Relaxed structures from a DFT study of these cases:
- tetrakis(tert-butoxo)hafnium adsorbed on a full inhibitor layer of trimethoxy(propyl)silane (bound by Si(nPr)(OMe)3 → SiC6H15O3* + ½ H2; 1.9 per nm²) on bare Ru(0001)
- the reaction Hf(OtBu)4 → C16H35HfO4* + H* (by C-H scission; Hf(OtBu)4 = tetrakis(tert-butoxo)hafnium) at a full inhibitor layer of trimethoxy(propyl)silane (bound by Si(nPr)(OMe)3 → SiC6H15O3* + ½ H2; 1.9 per nm²) on bare Ru(0001)
- the reaction [C6H15O3Si]* + Hf(OtBu)4 → OtBu* + [C6H15O3Si]Hf(OtBu)3* (Hf(OtBu)4 = tetrakis(tert-butoxo)hafnium) at a full inhibitor layer of trimethoxy(propyl)silane (bound by Si(nPr)(OMe)3 → SiC6H15O3* + ½ H2; 1.9 per nm²) on bare Ru(0001)
- the reaction Hf(OtBu)4 → Hf(OtBu)3* + OtBu* (Hf(OtBu)4 = tetrakis(tert-butoxo)hafnium) at a full inhibitor layer of trimethoxy(propyl)silane (bound by Si(nPr)(OMe)3 → SiC6H15O3* + ½ H2; 1.9 per nm²) on bare Ru(0001)
- tetrakis(tert-butoxo)hafnium adsorbed on a full inhibitor layer of trimethoxy(propyl)silane (bound by Si(nPr)(OMe)3 → SiC6H15O3* + ½ H2; 1.9 per nm²), less one molecule per cell, on bare Ru(0001)
- the reaction Hf(OtBu)4 → C16H35HfO4* + H* (by C-H scission; Hf(OtBu)4 = tetrakis(tert-butoxo)hafnium) at a full inhibitor layer of trimethoxy(propyl)silane (bound by Si(nPr)(OMe)3 → SiC6H15O3* + ½ H2; 1.9 per nm²), less one molecule per cell, on bare Ru(0001)
- the reaction Hf(OtBu)4 → Hf(OtBu)3* + OtBu* (Hf(OtBu)4 = tetrakis(tert-butoxo)hafnium) at a full inhibitor layer of trimethoxy(propyl)silane (bound by Si(nPr)(OMe)3 → SiC6H15O3* + ½ H2; 1.9 per nm²), less one molecule per cell, on bare Ru(0001)
- the reaction [C6H15O3Si]* + Hf(OtBu)4 → OtBu* + [C6H15O3Si]Hf(OtBu)3* (Hf(OtBu)4 = tetrakis(tert-butoxo)hafnium) at a full inhibitor layer of trimethoxy(propyl)silane (bound by Si(nPr)(OMe)3 → SiC6H15O3* + ½ H2; 1.9 per nm²), less one molecule per cell, on bare Ru(0001)

They can include metastable forms and reference structures, such as a clean host or a free molecule. Learned potentials proposed many of the starting structures, and made any amorphous part.

A slab (C28H66HfO10Ru100Si2), relaxed in r2SCAN+rVV10 with the first 50 atoms held:
207
Lattice="13.485 0 0 -6.7425 11.6784 0 0 0 30" pbc="T T F"
Ru 0 1.557 6
Ru 2.697 1.557 6
Ru 5.394 1.557 6
Ru 8.091 1.557 6
Ru 10.788 1.557 6
Ru -1.349 3.893 6
Ru 1.348 3.893 6
Ru 4.045 3.893 6
Ru 6.742 3.893 6
Ru 9.439 3.893 6
Ru -2.697 6.229 6
Ru 0 6.229 6
Ru 2.697 6.229 6
Ru 5.394 6.229 6
Ru 8.091 6.229 6
Ru -4.046 8.564 6
Ru -1.349 8.564 6
Ru 1.348 8.564 6
Ru 4.045 8.564 6
Ru 6.742 8.564 6
Ru -5.394 10.9 6
Ru -2.697 10.9 6
Ru 0 10.9 6
Ru 2.697 10.9 6
Ru 5.394 10.9 6
Ru 1.348 0.779 8.126
Ru 4.045 0.779 8.126
Ru 6.742 0.779 8.126
Ru 9.439 0.779 8.126
Ru 12.136 0.779 8.126
Ru 0 3.114 8.126
Ru 2.697 3.114 8.126
Ru 5.394 3.114 8.126
Ru 8.091 3.114 8.126
Ru 10.788 3.114 8.126
Ru -1.349 5.45 8.126
Ru 1.348 5.45 8.126
Ru 4.045 5.45 8.126
Ru 6.742 5.45 8.126
Ru 9.439 5.45 8.126
Ru -2.697 7.786 8.126
Ru 0 7.786 8.126
Ru 2.697 7.786 8.126
Ru 5.394 7.786 8.126
Ru 8.091 7.786 8.126
Ru -4.046 10.121 8.126
Ru -1.349 10.121 8.126
Ru 1.348 10.121 8.126
Ru 4.045 10.121 8.126
Ru 6.742 10.121 8.126
Ru 2.695 1.558 10.25
Ru 5.395 1.551 10.237
Ru 8.09 1.555 10.249
Ru 6.747 3.903 10.233
Ru -2.687 6.225 10.247
Ru 2.703 6.233 10.235
Ru 8.087 6.231 10.249
Ru -1.353 8.565 10.249
Ru -2.693 10.899 10.248
Ru 0.004 10.904 10.246
Ru 5.392 10.893 10.246
Ru 0.001 1.547 10.252
Ru 10.79 1.56 10.251
Ru -1.352 3.895 10.254
Ru 1.347 3.898 10.259
Ru 4.051 3.895 10.265
Ru 9.452 3.896 10.252
Ru -0.005 6.219 10.268
Ru 5.398 6.213 10.254
Ru -4.055 8.568 10.257
Ru 1.354 8.567 10.295
Ru 4.037 8.574 10.262
Ru 6.753 8.57 10.255
Ru -5.397 10.893 10.253
Ru 2.694 10.898 10.272
Ru 1.361 0.749 12.303
Ru 12.148 0.733 12.277
Ru 4.013 0.788 12.284
Ru 6.702 0.817 12.32
Ru 9.467 0.796 12.326
Ru -0.001 3.089 12.317
Ru 2.709 3.08 12.279
Ru 5.383 3.125 12.288
Ru 10.774 3.132 12.281
Ru 8.113 3.153 12.278
Ru 1.392 5.443 12.293
Ru 4.019 5.472 12.32
Ru 6.768 5.456 12.285
Ru 9.431 5.464 12.29
Ru -2.734 7.813 12.285
Ru -0.04 7.792 12.31
Ru 2.734 7.753 12.327
Ru 5.441 7.802 12.304
Ru 8.103 7.79 12.32
Ru -4.041 10.112 12.322
Ru -1.386 10.111 12.281
Ru 1.338 10.125 12.34
Ru 4.086 10.121 12.302
Ru -1.334 5.447 12.387
Ru 6.749 10.119 12.387
O 3.007 6.365 14.049
H -0.625 7.827 14.239
H 5.537 2.998 14.269
H 8.245 3.152 14.392
O 9.373 0.802 14.537
C 6.446 1.025 14.464
O -0.112 2.951 14.511
C -1.054 5.692 14.542
H 1.437 1.596 14.638
H 5.68 6.915 14.557
O 1.179 10.296 14.58
H 5.579 0.402 14.695
H 4.883 4.659 14.745
H 10.428 2.547 14.816
H -2.105 5.814 14.813
H 8.546 6.029 14.824
H 0.777 6.827 14.771
H 4.528 8.266 14.793
H -2.518 10.494 14.818
C -0.297 6.966 14.907
H 2.037 8.473 14.854
H -0.188 0.944 14.992
C 6.233 2.439 14.955
Si 7.922 0.211 15.069
C 0.476 1.799 15.123
H 11.295 1.029 15.199
H 3.574 1.259 15.201
C 7.478 3.264 15.187
H 7.251 4.324 15.248
C 4.887 7.319 15.208
H 3.127 9.844 15.19
Hf 7.308 9.796 15.205
C 10.342 1.554 15.268
C 3.723 6.354 15.321
H -3.544 6.964 15.322
C 2.103 9.464 15.291
Si -0.501 4.237 15.488
H 3.319 4.245 15.464
C 4.176 4.921 15.533
C 9.166 6.289 15.69
H 5.644 2.459 15.879
C -2.587 10.314 15.899
O -4.858 10.998 15.91
H -2.922 9.284 16.023
H 7.984 2.962 16.112
H 9.625 5.379 16.082
O 7.804 8.163 16.085
H 0.635 1.969 16.186
H 5.331 7.535 16.179
C 3.494 1.038 16.271
H 10.035 1.644 16.31
C -0.582 7.483 16.318
H 1.823 9.446 16.344
H -1.597 10.42 16.345
O 5.797 10.389 16.295
O 0.833 4.554 16.384
H 6.57 5.796 16.443
H 1.853 6.42 16.44
O -1.606 3.554 16.504
H 4.658 4.794 16.506
C 2.873 6.771 16.529
H -1.656 7.556 16.484
H -0.148 8.471 16.486
C -3.605 11.26 16.519
O 8.166 0.245 16.695
H 2.734 1.689 16.705
C 8.337 7.016 16.729
H 2.89 7.841 16.694
H 4.443 1.27 16.753
H -0.171 6.799 17.065
C 7.216 6.121 17.251
H 3.458 11.131 17.3
H 12.142 1.128 17.397
H 3.308 6.314 17.422
H 6.263 0.539 17.475
H -3.448 8.056 17.597
C 7.211 0.048 17.713
H 2.237 3.848 17.693
H 10.301 3.949 17.749
C -2.11 4.148 17.683
C 1.175 4.106 17.677
H -1.961 5.234 17.698
H 7.646 5.234 17.724
H 3.761 9.443 17.746
C 5.537 10.657 17.676
H 0.278 0.536 17.793
C -4.279 7.427 17.914
C 4.05 10.478 17.937
H 0.276 10.659 17.874
C 12.7 0.41 18
H 0.595 3.226 17.974
H 6.611 6.644 17.995
C -3.697 11.037 18.028
H 6.033 8.658 18.314
H -3.972 10.01 18.256
H 1.003 4.901 18.41
H 9.617 6.536 18.394
H 7.386 9.794 18.389
H 2.306 0.027 18.472
H -2.729 11.242 18.494
H 7.603 0.471 18.64
H -1.625 3.716 18.564
C 6.316 9.684 18.553
H 8.616 7.968 18.656
H 3.817 10.71 18.98
H 12.522 0.628 19.057
H 6.104 9.867 19.61

A slab (C12H30O6Ru100Si2), relaxed in r2SCAN+rVV10 with the first 50 atoms held:
150
Lattice="13.485 0 0 -6.7425 11.6784 0 0 0 27.5" pbc="T T F"
Ru 0 1.557 6
Ru 2.697 1.557 6
Ru 5.394 1.557 6
Ru 8.091 1.557 6
Ru 10.788 1.557 6
Ru -1.349 3.893 6
Ru 1.348 3.893 6
Ru 4.045 3.893 6
Ru 6.742 3.893 6
Ru 9.439 3.893 6
Ru -2.697 6.229 6
Ru 0 6.229 6
Ru 2.697 6.229 6
Ru 5.394 6.229 6
Ru 8.091 6.229 6
Ru -4.046 8.564 6
Ru -1.349 8.564 6
Ru 1.348 8.564 6
Ru 4.045 8.564 6
Ru 6.742 8.564 6
Ru -5.394 10.9 6
Ru -2.697 10.9 6
Ru 0 10.9 6
Ru 2.697 10.9 6
Ru 5.394 10.9 6
Ru 1.348 0.779 8.126
Ru 4.045 0.779 8.126
Ru 6.742 0.779 8.126
Ru 9.439 0.779 8.126
Ru 12.136 0.779 8.126
Ru 0 3.114 8.126
Ru 2.697 3.114 8.126
Ru 5.394 3.114 8.126
Ru 8.091 3.114 8.126
Ru 10.788 3.114 8.126
Ru -1.349 5.45 8.126
Ru 1.348 5.45 8.126
Ru 4.045 5.45 8.126
Ru 6.742 5.45 8.126
Ru 9.439 5.45 8.126
Ru -2.697 7.786 8.126
Ru 0 7.786 8.126
Ru 2.697 7.786 8.126
Ru 5.394 7.786 8.126
Ru 8.091 7.786 8.126
Ru -4.046 10.121 8.126
Ru -1.349 10.121 8.126
Ru 1.348 10.121 8.126
Ru 4.045 10.121 8.126
Ru 6.742 10.121 8.126
Ru 2.694 1.555 10.248
Ru 5.399 1.554 10.245
Ru 6.74 3.898 10.249
Ru -2.69 6.224 10.248
Ru -0.004 6.219 10.248
Ru 5.399 6.227 10.247
Ru -1.357 8.568 10.244
Ru 4.044 8.563 10.249
Ru 6.743 8.566 10.246
Ru -2.695 10.901 10.248
Ru 0.001 1.557 10.258
Ru 8.089 1.554 10.257
Ru 10.79 1.558 10.253
Ru -1.35 3.894 10.257
Ru 1.347 3.893 10.256
Ru 4.048 3.893 10.263
Ru 9.443 3.895 10.253
Ru 2.7 6.232 10.258
Ru 8.087 6.23 10.255
Ru -4.054 8.565 10.254
Ru 1.351 8.567 10.271
Ru -5.397 10.9 10.251
Ru 0.006 10.905 10.251
Ru 2.693 10.901 10.267
Ru 5.394 10.901 10.252
Ru 1.36 0.75 12.301
Ru 4.01 0.776 12.287
Ru 6.709 0.8 12.346
Ru 9.469 0.8 12.342
Ru 12.147 0.751 12.282
Ru 0.01 3.112 12.343
Ru 2.712 3.118 12.291
Ru 5.369 3.124 12.312
Ru 10.765 3.135 12.285
Ru 8.105 3.152 12.293
Ru 1.403 5.445 12.286
Ru 4.051 5.457 12.311
Ru 6.747 5.466 12.304
Ru 9.422 5.456 12.299
Ru -2.754 7.813 12.284
Ru -0.011 7.778 12.303
Ru 2.729 7.76 12.292
Ru 5.393 7.783 12.305
Ru 8.089 7.785 12.304
Ru -4.041 10.122 12.307
Ru -1.394 10.115 12.282
Ru 1.358 10.104 12.34
Ru 4.093 10.109 12.288
Ru 6.738 10.12 12.306
Ru -1.34 5.472 12.373
H -0.644 7.987 14.071
H 5.404 2.767 14.421
C 6.454 0.839 14.505
C -1.187 5.863 14.513
O 9.4 0.773 14.57
O -0.057 3.106 14.581
H 7.963 3.218 14.629
O 1.354 10.158 14.597
H 5.635 0.124 14.68
H 0.512 1.135 14.765
H -2.246 5.968 14.787
C -0.445 7.157 14.842
H 2.31 8.348 14.801
H 0.63 6.987 14.901
H 10.315 2.572 15
Si 7.99 0.079 15.102
H 11.352 1.13 15.099
C 6.089 2.2 15.106
H 3.34 9.758 15.133
C 10.36 1.528 15.321
C 0.672 2.086 15.286
H 1.739 2.322 15.276
C 2.337 9.338 15.263
C 7.256 3.101 15.471
Si -0.517 4.453 15.468
H 6.919 4.108 15.726
H 5.454 2.062 15.993
H -2.006 8.059 16.045
C -0.931 7.867 16.105
H -0.424 8.827 16.231
H 0.299 2.003 16.31
H 7.825 2.696 16.313
O 0.799 4.99 16.281
H 2.091 9.265 16.325
H 10.144 1.446 16.386
O -1.575 3.761 16.518
O 8.211 0.065 16.731
H -0.73 7.249 16.984
H 2.281 3.851 17.158
H 9.992 4.124 17.156
H -2.443 5.551 17.164
H 6.192 0.064 17.262
C -2.475 4.474 17.351
C 1.416 4.458 17.436
C 0.433 11.474 17.662
H 0.422 10.413 17.927
H 0.723 3.843 18.019
H 1.76 5.287 18.058
H -2.232 4.291 18.4
H 7.359 0.379 18.565

A slab (C28H66HfO10Ru100Si2), relaxed in r2SCAN+rVV10 with the first 50 atoms held:
207
Lattice="13.485 0 0 -6.7425 11.6784 0 0 0 30" pbc="T T F"
Ru 0 1.557 6
Ru 2.697 1.557 6
Ru 5.394 1.557 6
Ru 8.091 1.557 6
Ru 10.788 1.557 6
Ru -1.349 3.893 6
Ru 1.348 3.893 6
Ru 4.045 3.893 6
Ru 6.742 3.893 6
Ru 9.439 3.893 6
Ru -2.697 6.229 6
Ru 0 6.229 6
Ru 2.697 6.229 6
Ru 5.394 6.229 6
Ru 8.091 6.229 6
Ru -4.046 8.564 6
Ru -1.349 8.564 6
Ru 1.348 8.564 6
Ru 4.045 8.564 6
Ru 6.742 8.564 6
Ru -5.394 10.9 6
Ru -2.697 10.9 6
Ru 0 10.9 6
Ru 2.697 10.9 6
Ru 5.394 10.9 6
Ru 1.348 0.779 8.126
Ru 4.045 0.779 8.126
Ru 6.742 0.779 8.126
Ru 9.439 0.779 8.126
Ru 12.136 0.779 8.126
Ru 0 3.114 8.126
Ru 2.697 3.114 8.126
Ru 5.394 3.114 8.126
Ru 8.091 3.114 8.126
Ru 10.788 3.114 8.126
Ru -1.349 5.45 8.126
Ru 1.348 5.45 8.126
Ru 4.045 5.45 8.126
Ru 6.742 5.45 8.126
Ru 9.439 5.45 8.126
Ru -2.697 7.786 8.126
Ru 0 7.786 8.126
Ru 2.697 7.786 8.126
Ru 5.394 7.786 8.126
Ru 8.091 7.786 8.126
Ru -4.046 10.121 8.126
Ru -1.349 10.121 8.126
Ru 1.348 10.121 8.126
Ru 4.045 10.121 8.126
Ru 6.742 10.121 8.126
Ru -1.346 3.892 10.245
Ru 6.737 3.896 10.243
Ru 9.449 3.897 10.245
Ru -2.695 6.223 10.236
Ru 5.395 6.229 10.241
Ru 8.084 6.226 10.234
Ru -1.346 8.577 10.244
Ru 4.042 8.566 10.246
Ru 6.748 8.558 10.246
Ru 5.385 10.909 10.248
Ru 5.398 1.55 10.253
Ru 0.003 1.554 10.255
Ru 2.694 1.558 10.253
Ru 8.086 1.551 10.263
Ru 10.789 1.562 10.251
Ru 1.348 3.899 10.265
Ru 4.043 3.892 10.253
Ru 0.003 6.222 10.257
Ru 2.696 6.231 10.256
Ru -4.067 8.558 10.264
Ru 1.35 8.564 10.263
Ru -5.39 10.906 10.255
Ru -2.7 10.902 10.261
Ru 0.002 10.908 10.256
Ru 2.69 10.904 10.267
Ru 1.362 0.782 12.295
Ru 4.016 0.792 12.3
Ru 9.476 0.794 12.338
Ru 12.138 0.772 12.278
Ru -0.007 3.093 12.331
Ru 2.726 3.093 12.284
Ru 5.37 3.139 12.303
Ru 8.104 3.139 12.285
Ru 10.769 3.146 12.274
Ru 6.714 5.446 12.313
Ru 9.449 5.426 12.301
Ru 1.392 5.46 12.347
Ru 4.08 5.459 12.292
Ru -2.673 7.801 12.265
Ru 0.004 7.8 12.28
Ru 2.743 7.791 12.286
Ru 5.367 7.784 12.288
Ru -1.362 10.131 12.28
Ru 1.35 10.097 12.346
Ru 4.06 10.102 12.277
Ru 6.7 10.145 12.295
Ru 6.719 0.806 12.371
Ru -1.376 5.479 12.353
Ru 8.091 7.843 12.407
Ru -4.041 10.103 12.351
H 8.084 6.212 13.334
C -4.802 8.668 14.306
H -4.224 9.655 14.319
H 8.227 3.191 14.43
H -2.079 7.862 14.373
H 6.086 9.9 14.426
H 5.595 2.857 14.514
C -1.433 5.78 14.517
H -0.337 7.657 14.496
O 9.456 0.736 14.579
C 6.586 0.913 14.557
O -0.143 3.184 14.585
O 1.381 5.441 14.639
O 1.298 10.12 14.629
H -4.059 7.953 14.678
H 5.719 0.272 14.77
H 11.489 0.539 14.827
H 0.368 1.223 14.794
H -2.401 5.383 14.854
C -1.301 7.255 14.886
H 6.161 7.386 14.855
H 1.817 8.153 14.861
H 3.282 6.121 14.99
Si 8.053 0.028 15.149
C 6.338 2.308 15.141
Si -0.061 4.769 15.12
H -6.086 10.931 15.085
H 3.072 4.378 15.235
C 10.638 1.023 15.325
H 10.803 2.105 15.328
C 0.577 2.167 15.301
H 1.653 2.352 15.262
C 7.561 3.191 15.317
C 2.037 9.11 15.34
H 3.113 9.3 15.261
C 6.789 10.046 15.27
C 2.607 5.357 15.386
H 7.286 4.233 15.494
C 7.674 8.832 15.457
C 6.835 7.582 15.695
H 7.482 6.71 15.818
H 5.829 2.224 16.114
H 8.199 2.856 16.141
H 3.764 1.285 16.159
H 6.168 10.213 16.156
H 2.361 0.212 16.259
H 10.543 0.637 16.342
H 0.238 2.128 16.338
H 2.399 5.527 16.443
C -1.393 7.63 16.365
H 1.726 9.1 16.386
H -2.758 11.219 16.389
H -1.293 8.712 16.494
H 6.24 7.719 16.604
O -5.037 9.047 16.643
C 3.362 0.398 16.656
O 0.135 4.637 16.753
H -2.366 7.337 16.771
O 1.545 11.506 16.767
H -0.611 7.138 16.949
H -1.844 4.832 17.387
H 4.416 9.865 17.447
H -1.156 3.198 17.53
C -0.932 4.269 17.612
H 7.326 1.426 17.691
C 8.194 0.775 17.811
H 9.424 6.054 17.783
H 12.398 0.348 17.899
H 9.094 1.398 17.863
H 2.805 2.688 18.113
C 3.312 0.573 18.171
H 1.412 1.599 18.187
H 5.155 1.689 18.371
H -1.388 11.604 18.429
C 2.429 1.76 18.55
H 7.795 5.959 18.465
Hf -5.053 9.489 18.506
C 4.254 9.737 18.519
H -0.634 4.482 18.638
C 4.716 0.757 18.734
C 8.853 5.79 18.677
H 4.24 8.667 18.739
H 8.09 0.236 18.755
H 3.277 10.157 18.764
O -3.985 11.083 18.754
H 8.997 4.725 18.88
C 12.181 0.229 18.964
O 6.596 9.823 18.966
H 11.239 0.736 19.188
H -2.097 6.634 19.307
C 5.364 10.421 19.314
H 12.98 0.708 19.534
O -4.337 8.009 19.527
H 2.392 1.872 19.635
H 4.682 0.79 19.824
C 9.301 6.645 19.862
C -2.711 6.399 20.177
H -2.541 5.356 20.455
C 5.147 10.233 20.812
H 7.387 6.572 20.858
H -2.395 7.035 21.005
C 8.433 6.356 21.084
H 5.137 9.17 21.057
H 4.199 10.672 21.13
H 8.514 5.31 21.387
H 5.956 10.709 21.37
H 8.743 6.986 21.919

A slab (C28H66HfO10Ru100Si2), relaxed in r2SCAN+rVV10 with the first 50 atoms held:
207
Lattice="13.485 0 0 -6.7425 11.6784 0 0 0 30" pbc="T T F"
Ru 0 1.557 6
Ru 2.697 1.557 6
Ru 5.394 1.557 6
Ru 8.091 1.557 6
Ru 10.788 1.557 6
Ru -1.349 3.893 6
Ru 1.348 3.893 6
Ru 4.045 3.893 6
Ru 6.742 3.893 6
Ru 9.439 3.893 6
Ru -2.697 6.229 6
Ru 0 6.229 6
Ru 2.697 6.229 6
Ru 5.394 6.229 6
Ru 8.091 6.229 6
Ru -4.046 8.564 6
Ru -1.349 8.564 6
Ru 1.348 8.564 6
Ru 4.045 8.564 6
Ru 6.742 8.564 6
Ru -5.394 10.9 6
Ru -2.697 10.9 6
Ru 0 10.9 6
Ru 2.697 10.9 6
Ru 5.394 10.9 6
Ru 1.348 0.779 8.126
Ru 4.045 0.779 8.126
Ru 6.742 0.779 8.126
Ru 9.439 0.779 8.126
Ru 12.136 0.779 8.126
Ru 0 3.114 8.126
Ru 2.697 3.114 8.126
Ru 5.394 3.114 8.126
Ru 8.091 3.114 8.126
Ru 10.788 3.114 8.126
Ru -1.349 5.45 8.126
Ru 1.348 5.45 8.126
Ru 4.045 5.45 8.126
Ru 6.742 5.45 8.126
Ru 9.439 5.45 8.126
Ru -2.697 7.786 8.126
Ru 0 7.786 8.126
Ru 2.697 7.786 8.126
Ru 5.394 7.786 8.126
Ru 8.091 7.786 8.126
Ru -4.046 10.121 8.126
Ru -1.349 10.121 8.126
Ru 1.348 10.121 8.126
Ru 4.045 10.121 8.126
Ru 6.742 10.121 8.126
Ru 5.402 1.559 10.243
Ru 8.094 1.553 10.229
Ru -1.347 3.891 10.249
Ru 4.04 3.89 10.242
Ru -2.691 6.225 10.239
Ru 5.391 6.228 10.247
Ru 4.049 8.567 10.247
Ru 6.74 8.569 10.241
Ru 5.393 10.904 10.228
Ru -0.005 1.549 10.26
Ru 2.687 1.56 10.256
Ru 10.791 1.552 10.261
Ru 1.348 3.897 10.266
Ru 6.743 3.89 10.257
Ru 9.445 3.89 10.258
Ru 0.001 6.225 10.256
Ru 2.701 6.225 10.252
Ru 8.094 6.219 10.253
Ru -4.037 8.566 10.254
Ru -1.346 8.572 10.258
Ru 1.349 8.558 10.251
Ru -5.404 10.9 10.261
Ru -2.697 10.894 10.262
Ru 0.01 10.908 10.256
Ru 2.698 10.903 10.271
Ru 12.138 0.74 12.29
Ru 1.337 0.79 12.296
Ru 4.011 0.811 12.299
Ru 6.686 0.775 12.341
Ru 9.445 0.799 12.347
Ru -0.008 3.095 12.338
Ru 2.72 3.104 12.284
Ru 5.375 3.139 12.295
Ru 8.083 3.109 12.307
Ru 10.783 3.093 12.282
Ru 4.07 5.438 12.293
Ru 6.721 5.427 12.318
Ru 9.431 5.436 12.306
Ru -1.382 5.474 12.34
Ru 1.381 5.47 12.347
Ru -2.685 7.782 12.299
Ru 0.014 7.795 12.273
Ru 2.728 7.773 12.273
Ru 5.357 7.772 12.305
Ru 8.084 7.787 12.297
Ru -4.049 10.144 12.309
Ru -1.313 10.146 12.324
Ru 1.408 10.062 12.334
Ru 4.098 10.12 12.282
Ru 6.789 10.071 12.383
H 8.084 4.658 13.382
H 8.264 8.137 14.112
C 7.822 9.221 14.112
C -0.702 11.67 14.25
H -2.608 7.621 14.322
H -0.946 10.548 14.253
H 3.999 0.856 14.374
H -4.736 9.805 14.378
C -1.586 5.691 14.491
O 8.979 0.909 14.607
O -0.132 3.244 14.593
H 5.156 8.465 14.574
O 1.444 10.01 14.598
O 1.299 5.547 14.651
H -0.873 7.733 14.704
H -2.481 5.107 14.755
H 5.616 2.732 14.873
C -1.775 7.138 14.92
H 2.605 8.356 14.912
C 4.909 0.685 15.012
H -0.11 1.253 15.003
H 3.267 6.036 14.953
H 6.258 7.142 15.032
Si 0.98 11.568 14.992
H 1.476 2.035 15.126
H 10.259 2.424 15.106
Si -0.126 4.829 15.123
H 3.462 9.903 15.112
H 5.866 10.903 15.185
C 0.407 2.149 15.342
H 2.878 4.343 15.298
C 5.885 8.128 15.328
C 2.518 9.376 15.297
C 2.519 5.372 15.396
C 7.038 9.114 15.446
H 10.848 0.79 15.494
C 9.972 1.444 15.497
C 5.274 2.018 15.636
H 7.633 5.332 15.736
H 4.52 0.006 15.785
H 7.765 3.585 15.946
C 6.562 10.478 15.914
H -6.064 11.146 16.012
H 4.414 2.461 16.145
H 9.188 4.616 16.164
C 8.11 4.549 16.329
H 5.361 8.043 16.286
H 6.083 1.901 16.364
H 0.253 2.305 16.411
H 2.345 5.621 16.444
C -2.19 7.363 16.374
O 7.935 8.606 16.436
H 2.296 9.361 16.367
H 9.562 1.535 16.502
H -2.454 8.411 16.544
H -3.061 6.751 16.626
O 1.019 11.671 16.637
O 0.042 4.753 16.762
H -0.303 10.066 16.9
H 6.072 10.386 16.888
H -1.984 4.332 17.093
H -1.377 7.095 17.053
H 5.782 5.444 17.44
C 0.129 10.916 17.443
C -1.022 4.361 17.618
H -3.211 10.562 17.593
H 5.868 3.708 17.772
C 7.791 4.72 17.809
H -0.689 11.549 17.798
H -0.822 3.37 18.037
C 6.282 4.68 18.043
H 4.088 9.514 17.999
O 8.279 5.987 18.229
H 3.742 7.786 18.205
Hf 7.957 7.898 18.235
H 8.146 2.648 18.35
H 0.676 10.532 18.306
H -1.106 5.076 18.438
H -4.594 11.263 18.443
H 9.567 3.702 18.489
C 8.487 3.646 18.639
C -3.547 10.968 18.55
C 3.894 8.73 18.734
H 3.782 0.184 18.779
H -1.575 9.076 18.871
O 6.22 8.262 18.955
H 6.065 4.873 19.096
O -4.156 8.773 19.277
H 2.974 8.978 19.27
C -3.407 9.914 19.647
H 8.28 3.795 19.701
C 5.069 8.609 19.701
H 5.563 10.71 19.654
C -1.952 9.486 19.81
H -1.325 10.331 20.104
H 4.617 6.561 20.211
C 5.33 9.942 20.395
H -1.876 8.712 20.575
C 4.808 7.506 20.721
H -5.005 10.733 20.845
H 4.457 10.265 20.966
C -3.96 10.442 20.968
H 6.176 9.849 21.077
H 3.943 7.746 21.342
H -3.397 11.313 21.311
H 5.678 7.382 21.369
H -3.904 9.666 21.733
